Relaxed structures from a DFT study of one Rh atom on free-standing pristine monolayer 1T-HfSe2

They can include metastable forms and reference structures, such as a clean host or a free molecule. Learned potentials proposed many of the starting structures, and made any amorphous part.

A slab (Hf16RhSe32, net moment 3 μB), relaxed in r2SCAN+rVV10:
49
Lattice="15.019 0 0 -7.5095 13.0068 0 0 0 17" pbc="T T F"
Se 4.69 2.71 6.686
Se 8.447 2.71 6.686
Se 2.79 5.984 6.741
Se 6.569 5.956 6.672
Se 10.346 5.983 6.741
Se -0.942 12.445 6.737
Se 6.568 12.473 6.747
Se 0.89 2.691 6.782
Se 12.249 2.69 6.782
Se -0.94 5.96 6.763
Se -2.811 9.214 6.768
Se 0.931 9.215 6.767
Se 4.675 9.271 6.776
Se 8.464 9.272 6.777
Se -4.739 12.424 6.788
Se 2.859 12.425 6.788
Hf 10.303 1.65 8.218
Hf 2.831 1.651 8.219
Hf 6.567 8.115 8.195
Hf 6.569 1.595 8.27
Hf -2.805 4.864 8.313
Hf 0.924 4.867 8.315
Hf 4.686 4.88 8.257
Hf 8.455 4.883 8.259
Hf -0.942 8.138 8.335
Hf 2.819 8.124 8.315
Hf 10.319 8.124 8.316
Hf -2.828 11.383 8.319
Hf 0.95 11.38 8.318
Hf 14.078 1.534 8.415
Hf 4.741 11.413 8.426
Hf 8.401 11.41 8.426
Se 4.718 0.569 9.83
Se 8.421 0.569 9.828
Se 2.841 3.79 9.83
Se 6.567 3.809 9.794
Se 10.297 3.79 9.83
Se 4.712 7.024 9.825
Se 8.428 7.022 9.826
Se -0.942 3.808 9.889
Se -2.828 7.044 9.875
Se 0.947 7.044 9.875
Se 6.57 10.096 9.95
Se -4.69 10.303 9.9
Se -0.941 10.3 9.877
Se 2.807 10.304 9.898
Se 1.133 0.645 9.992
Se 12.004 0.649 9.995
Rh 6.566 12.476 10.328

A slab (Hf16RhSe32, net moment 3 μB), relaxed in r2SCAN+rVV10:
49
Lattice="15.019 0 0 -7.5095 13.0068 0 0 0 17" pbc="T T F"
Se 0.938 9.21 6.542
Se 0.937 2.697 6.583
Se 4.698 2.723 6.57
Se 8.445 2.722 6.572
Se 12.192 2.723 6.568
Se -0.938 5.96 6.56
Se 2.813 5.958 6.561
Se 6.561 5.955 6.586
Se 10.331 5.953 6.584
Se -2.82 9.206 6.561
Se 4.695 9.206 6.565
Se 8.445 9.159 6.59
Se -4.665 12.485 6.577
Se -0.927 12.478 6.551
Se 2.802 12.481 6.551
Se 6.541 12.482 6.576
Hf 8.448 11.37 8.021
Hf 6.58 1.635 8.127
Hf 10.311 1.631 8.128
Hf 2.839 1.651 8.127
Hf 14.051 1.656 8.121
Hf 0.936 4.891 8.116
Hf 4.69 4.885 8.133
Hf 8.446 4.897 8.149
Hf 12.196 4.885 8.132
Hf -4.67 8.135 8.142
Hf -0.934 8.13 8.112
Hf 2.806 8.136 8.112
Hf 6.545 8.131 8.147
Hf -2.789 11.392 8.106
Hf 0.933 11.374 8.102
Hf 4.661 11.396 8.104
Se 4.693 0.534 9.677
Se 8.446 0.547 9.677
Se 12.199 0.535 9.677
Se 0.933 0.663 9.731
Se -0.939 3.805 9.684
Se 2.812 3.807 9.687
Se 6.568 3.791 9.69
Se 10.325 3.792 9.69
Se -2.786 7.032 9.689
Se 0.936 7.046 9.675
Se 4.66 7.034 9.691
Se 8.447 7.059 9.691
Se -4.496 10.221 9.737
Se 6.375 10.23 9.739
Se -0.902 10.298 9.666
Se 2.778 10.297 9.664
Rh 8.45 11.329 10.458

A slab (Hf16RhSe32, net moment 3 μB), relaxed in r2SCAN+rVV10:
49
Lattice="15.019 0 0 -7.5095 13.0068 0 0 0 17" pbc="T T F"
Se 12.178 2.761 6.547
Se -0.935 6.01 6.545
Se -2.815 9.257 6.55
Se 0.939 9.251 6.546
Se 2.797 12.53 6.547
Se 0.943 2.747 6.573
Se 4.689 2.762 6.584
Se 8.431 2.763 6.569
Se 2.822 6.001 6.56
Se 6.56 6.005 6.583
Se 10.328 5.992 6.561
Se 8.443 9.207 6.583
Se 4.702 9.256 6.573
Se -4.652 12.539 6.584
Se -0.925 12.51 6.563
Se 6.552 12.521 6.567
Hf -6.562 11.421 8.017
Hf -0.981 1.704 8.096
Hf 2.823 1.686 8.147
Hf 6.562 1.677 8.138
Hf 10.315 1.676 8.121
Hf -2.83 4.943 8.108
Hf 0.927 4.925 8.109
Hf 4.677 4.932 8.135
Hf 8.443 4.922 8.136
Hf -4.671 8.174 8.122
Hf -0.927 8.167 8.108
Hf 2.805 8.184 8.109
Hf 6.563 8.154 8.146
Hf -2.804 11.405 8.124
Hf 0.916 11.431 8.11
Hf 4.647 11.442 8.091
Se 4.686 0.577 9.685
Se 8.447 0.585 9.678
Se 12.197 0.589 9.667
Se 0.891 0.732 9.728
Se 6.573 3.835 9.689
Se 10.324 3.841 9.678
Se -0.947 3.854 9.662
Se 2.806 3.863 9.692
Se -2.788 7.057 9.676
Se 0.935 7.092 9.671
Se 4.668 7.085 9.692
Se 8.452 7.1 9.684
Se -4.484 10.217 9.741
Se -0.897 10.334 9.677
Se 2.802 10.338 9.661
Se 6.424 10.311 9.728
Rh -6.53 11.403 10.455

A slab (Hf16RhSe32, net moment 3 μB), relaxed in r2SCAN+rVV10:
49
Lattice="15.019 0 0 -7.5095 13.0068 0 0 0 17" pbc="T T F"
Se 1.232 2.783 6.631
Se 11.899 2.784 6.643
Se -0.943 5.981 6.776
Se 2.889 5.99 6.837
Se 10.252 5.989 6.844
Se 4.722 2.701 6.924
Se 8.424 2.698 6.935
Se 6.575 5.993 6.934
Se -2.857 9.223 6.867
Se 0.975 9.226 6.867
Se -0.938 12.433 6.891
Se 4.711 9.246 7.004
Se 8.429 9.246 7.003
Se -4.77 12.44 6.969
Se 2.891 12.444 6.981
Se 6.567 12.363 7.058
Hf -0.942 2.04 7.68
Hf 1.019 4.961 8.324
Hf 12.12 4.964 8.335
Hf -0.939 8.107 8.344
Hf -2.795 11.36 8.45
Hf 2.828 1.578 8.489
Hf 6.575 1.635 8.451
Hf 10.325 1.574 8.512
Hf 4.707 4.869 8.46
Hf 8.433 4.869 8.468
Hf 6.571 8.124 8.549
Hf 2.853 8.175 8.465
Hf 10.287 8.178 8.468
Hf 0.911 11.359 8.455
Hf -6.555 11.423 8.692
Hf 4.668 11.417 8.698
Rh 14.058 0.403 9.461
Se -0.937 3.655 9.676
Se -2.768 7 9.945
Se 0.887 6.994 9.939
Se 4.733 0.523 10.001
Se 8.395 0.52 10.009
Se 2.756 3.823 9.958
Se 6.568 3.785 10.033
Se 10.387 3.824 9.971
Se 4.664 7.009 10.049
Se -0.942 10.25 9.989
Se 8.475 7.011 10.053
Se -4.588 10.213 10.089
Se 2.705 10.204 10.092
Se 6.572 10.218 10.177
Se 1.333 0.428 10.338
Se 11.782 0.406 10.369

A slab (Hf16RhSe32, net moment 3 μB), relaxed in r2SCAN+rVV10:
49
Lattice="15.019 0 0 -7.5095 13.0068 0 0 0 17" pbc="T T F"
Se 0.936 2.965 6.838
Se -4.468 12.34 6.835
Se 6.342 12.336 6.836
Se 4.783 2.765 6.877
Se 12.113 2.764 6.879
Se 8.448 9.113 6.881
Se 8.447 2.724 6.958
Se -0.938 6.017 7.016
Se 2.812 6.015 7.015
Se 6.584 5.958 6.958
Se 10.31 5.954 6.958
Se -2.771 9.185 7.015
Se 4.645 9.185 7.016
Se -0.895 12.437 7.014
Se 2.768 12.439 7.015
Rh 0.936 0.537 7.142
Se 0.938 9.215 7.058
Hf 2.966 1.715 8.41
Hf 13.925 1.717 8.415
Hf 8.442 11.199 8.42
Hf 6.606 1.619 8.512
Hf 10.285 1.613 8.514
Hf -2.83 4.911 8.513
Hf 4.697 4.911 8.512
Hf -4.667 8.107 8.513
Hf 6.537 8.1 8.515
Hf 0.936 4.885 8.564
Hf 8.447 4.882 8.56
Hf -0.937 8.134 8.618
Hf 2.806 8.139 8.618
Hf -2.816 11.387 8.562
Hf 0.934 11.368 8.618
Hf 4.69 11.384 8.562
Se 0.939 0.545 9.744
Se 4.693 0.581 10.063
Se 8.447 0.583 10.117
Se 12.2 0.581 10.065
Se -0.976 3.776 10.063
Se 2.852 3.777 10.062
Se 6.564 3.791 10.073
Se 10.33 3.793 10.074
Se -2.85 7.028 10.118
Se 4.725 7.028 10.118
Se 8.447 7.049 10.076
Se -4.728 10.276 10.063
Se 6.601 10.278 10.065
Se 0.937 7.03 10.165
Se -0.952 10.306 10.165
Se 2.825 10.305 10.165

A slab (Hf16RhSe32, net moment 3 μB), relaxed in r2SCAN+rVV10:
49
Lattice="15.019 0 0 -7.5095 13.0068 0 0 0 17" pbc="T T F"
Se 6.538 11.76 6.542
Se -4.617 12.454 6.933
Se 4.748 2.765 7.032
Se 8.516 8.979 6.994
Se 4.66 9.079 7.05
Se -0.905 12.478 7.037
Se 2.826 12.543 7.041
Se 8.471 2.747 7.099
Se 0.943 2.953 7.077
Se 6.58 5.919 7.104
Se -2.794 9.179 7.092
Se 0.949 9.208 7.1
Se 12.25 2.782 7.226
Se 10.351 5.904 7.156
Se -0.945 5.991 7.208
Se 2.792 5.958 7.161
Rh 0.232 0.629 7.455
Hf 8.425 11.218 8.405
Hf 4.802 11.402 8.435
Hf 2.784 1.636 8.482
Hf 6.535 1.644 8.616
Hf 6.56 8.046 8.629
Hf -2.809 11.405 8.565
Hf 0.953 11.401 8.605
Hf 10.266 1.638 8.653
Hf 4.682 4.867 8.682
Hf 8.468 4.875 8.725
Hf -4.688 8.16 8.669
Hf -0.925 8.171 8.695
Hf 2.84 8.201 8.685
Hf -2.849 5.007 8.787
Hf 0.995 4.99 8.794
Hf 13.85 1.913 9.032
Se 0.963 0.472 9.974
Se 4.666 0.554 10.115
Se -4.706 10.314 10.119
Se 2.885 10.349 10.124
Se 6.598 10.349 10.071
Se 12.137 0.432 10.216
Se 8.444 0.542 10.192
Se 2.84 3.742 10.217
Se 6.555 3.754 10.223
Se 4.728 7.047 10.23
Se 8.435 7.06 10.234
Se -0.933 10.388 10.179
Se 10.3 3.79 10.283
Se -2.804 7.13 10.299
Se 0.951 7.141 10.296
Se -0.929 4.008 10.458

A slab (Hf16RhSe32, net moment 3 μB), relaxed in r2SCAN+rVV10:
49
Lattice="15.019 0 0 -7.5095 13.0068 0 0 0 17" pbc="T T F"
Se 4.78 8.916 6.636
Se 2.603 12.689 6.63
Se 2.826 5.885 6.843
Se 0.919 9.203 6.774
Se -1.004 12.519 6.838
Se 4.662 2.699 6.936
Se 8.44 2.742 6.929
Se -0.931 5.922 6.868
Se 6.59 5.951 6.937
Se 10.349 5.981 6.893
Se -2.848 9.243 6.868
Se 0.919 2.678 7.005
Se 12.259 2.659 6.972
Se 8.427 9.294 6.98
Se -4.731 12.467 7.005
Se 6.66 12.517 7.055
Hf 4.332 11.173 7.67
Hf 2.778 8.016 8.332
Hf -0.925 8.142 8.344
Hf 0.822 11.411 8.323
Hf 6.57 1.646 8.463
Hf 10.361 1.662 8.496
Hf 0.913 4.823 8.469
Hf -2.811 4.907 8.453
Hf 4.707 4.872 8.468
Hf 8.436 4.882 8.454
Hf -4.665 8.119 8.456
Hf 6.61 8.166 8.512
Hf -2.876 11.393 8.468
Hf 2.819 1.632 8.552
Hf 14.035 1.618 8.692
Hf 8.426 11.345 8.696
Rh 5.755 11.971 9.456
Se 2.934 10.371 9.671
Se 0.952 7.114 9.943
Se -0.87 10.28 9.94
Se 8.451 0.475 9.96
Se 6.577 3.801 10.035
Se 10.319 3.841 10.004
Se 8.489 7.017 10.009
Se -2.777 7.07 9.99
Se 4.632 7.089 9.968
Se 4.738 0.537 10.052
Se 2.83 3.838 10.054
Se -0.921 3.928 10.089
Se -4.561 10.251 10.092
Se 1.004 0.585 10.177
Se 12.105 0.941 10.341
Se 6.897 10.004 10.37

A slab (Hf16RhSe32, net moment 3 μB), relaxed in r2SCAN+rVV10:
49
Lattice="15.019 0 0 -7.5095 13.0068 0 0 0 17" pbc="T T F"
Se 4.465 9.084 6.834
Se 8.674 9.089 6.834
Se 6.569 12.722 6.837
Se 6.572 5.859 6.876
Se -4.602 12.519 6.876
Se 2.728 12.517 6.879
Se 4.705 2.706 6.955
Se 8.434 2.701 6.955
Se 0.935 2.763 7.014
Se 12.202 2.766 7.015
Se 2.767 5.935 7.014
Se 10.372 5.935 7.014
Se -2.771 9.184 7.015
Se 0.889 9.189 7.015
Se -0.939 12.479 6.956
Se -0.939 5.963 7.059
Rh 6.568 10.292 7.14
Hf 6.566 7.948 8.413
Hf -6.422 11.471 8.408
Hf 4.536 11.474 8.418
Hf 2.819 1.663 8.511
Hf 10.312 1.661 8.512
Hf 4.661 4.848 8.512
Hf 8.474 4.856 8.51
Hf -2.785 11.377 8.512
Hf 0.898 11.367 8.513
Hf -0.939 1.632 8.562
Hf 6.572 1.628 8.555
Hf -2.813 4.88 8.619
Hf 0.927 4.89 8.618
Hf -4.691 8.133 8.562
Hf -0.943 8.12 8.619
Hf 2.816 8.13 8.561
Se 6.572 10.298 9.742
Se 0.974 0.527 10.062
Se 4.688 0.539 10.071
Se 8.451 0.543 10.073
Se 12.166 0.524 10.063
Se 2.85 3.775 10.116
Se 6.569 3.798 10.071
Se 10.291 3.776 10.117
Se 4.724 7.026 10.063
Se 8.412 7.023 10.06
Se -4.693 10.339 10.062
Se -0.939 10.338 10.117
Se 2.812 10.337 10.064
Se -0.939 3.778 10.165
Se -2.831 7.056 10.166
Se 0.949 7.052 10.166

A slab (Hf16RhSe32, net moment 3 μB), relaxed in r2SCAN+rVV10:
49
Lattice="15.019 0 0 -7.5095 13.0068 0 0 0 17" pbc="T T F"
Rh 6.58 10.304 6.674
Se 4.519 9.114 7.049
Se 8.635 9.095 7.006
Se 6.559 12.689 7.006
Se 4.686 2.718 7.126
Se 8.449 2.711 7.124
Se 6.575 5.959 7.101
Se -4.684 12.472 7.11
Se -0.938 12.457 7.126
Se 2.814 12.473 7.102
Se 0.921 2.731 7.17
Se 12.212 2.744 7.172
Se -0.93 5.969 7.204
Se 2.783 5.968 7.175
Se 10.358 5.954 7.17
Se -2.808 9.189 7.17
Se 0.927 9.185 7.174
Hf 6.571 8.186 8.575
Hf 8.37 11.336 8.583
Hf 4.743 11.356 8.575
Hf 2.804 1.613 8.686
Hf 6.572 1.629 8.667
Hf 10.325 1.617 8.683
Hf 0.944 4.877 8.741
Hf 4.686 4.879 8.686
Hf 8.443 4.887 8.68
Hf 12.176 4.863 8.728
Hf -0.943 8.139 8.742
Hf -2.834 11.388 8.685
Hf 0.936 11.373 8.686
Hf -0.933 1.654 8.783
Hf -4.668 8.127 8.782
Hf 2.803 8.124 8.804
Se 0.944 0.491 10.218
Se 4.691 0.541 10.237
Se 8.445 0.548 10.234
Se 12.189 0.483 10.214
Se 6.572 3.79 10.233
Se 4.75 7.06 10.224
Se 8.389 7.064 10.213
Se -4.737 10.329 10.218
Se 2.854 10.342 10.225
Se -0.942 3.794 10.313
Se 2.842 3.783 10.259
Se 10.304 3.784 10.263
Se -2.819 7.046 10.312
Se 0.933 7.043 10.326
Se -0.936 10.327 10.259
Se 6.575 10.301 10.251

A slab (Hf16RhSe32, net moment 3 μB), relaxed in r2SCAN+rVV10:
49
Lattice="15.019 0 0 -7.5095 13.0068 0 0 0 17" pbc="T T F"
Se 4.682 2.696 6.674
Se 8.432 2.694 6.678
Se 6.557 5.945 6.69
Se 2.776 5.951 6.737
Se 10.334 5.95 6.737
Se -0.956 12.414 6.74
Se 6.556 12.439 6.746
Se 0.863 2.678 6.778
Se 12.251 2.677 6.781
Se -0.953 5.951 6.767
Se -2.832 9.191 6.765
Se 0.926 9.193 6.762
Se 4.672 9.248 6.785
Se 8.442 9.252 6.788
Se -4.748 12.409 6.775
Se 2.843 12.413 6.775
Hf 2.819 1.613 8.199
Hf 10.286 1.607 8.205
Hf 6.555 8.081 8.222
Hf 6.558 1.608 8.25
Hf 0.927 4.863 8.315
Hf 4.66 4.87 8.264
Hf 8.455 4.877 8.268
Hf 12.183 4.853 8.316
Hf -0.956 8.108 8.333
Hf 2.809 8.132 8.315
Hf 10.31 8.13 8.318
Hf -2.837 11.372 8.313
Hf 0.932 11.362 8.309
Hf 14.067 1.564 8.426
Hf 4.754 11.404 8.417
Hf 8.368 11.399 8.42
Se 4.685 0.552 9.825
Se 8.429 0.552 9.825
Se 2.836 3.777 9.825
Se 6.553 3.763 9.793
Se 10.277 3.781 9.826
Se 4.691 7.001 9.829
Se 8.422 6.997 9.83
Se -0.955 3.776 9.9
Se -2.833 7.024 9.875
Se 0.927 7.021 9.875
Se -4.705 10.269 9.894
Se -0.953 10.291 9.871
Se 2.794 10.27 9.89
Se 1.099 0.634 9.957
Se 12.012 0.636 9.966
Se 6.557 10.048 10.009
Rh 6.556 12.432 10.326
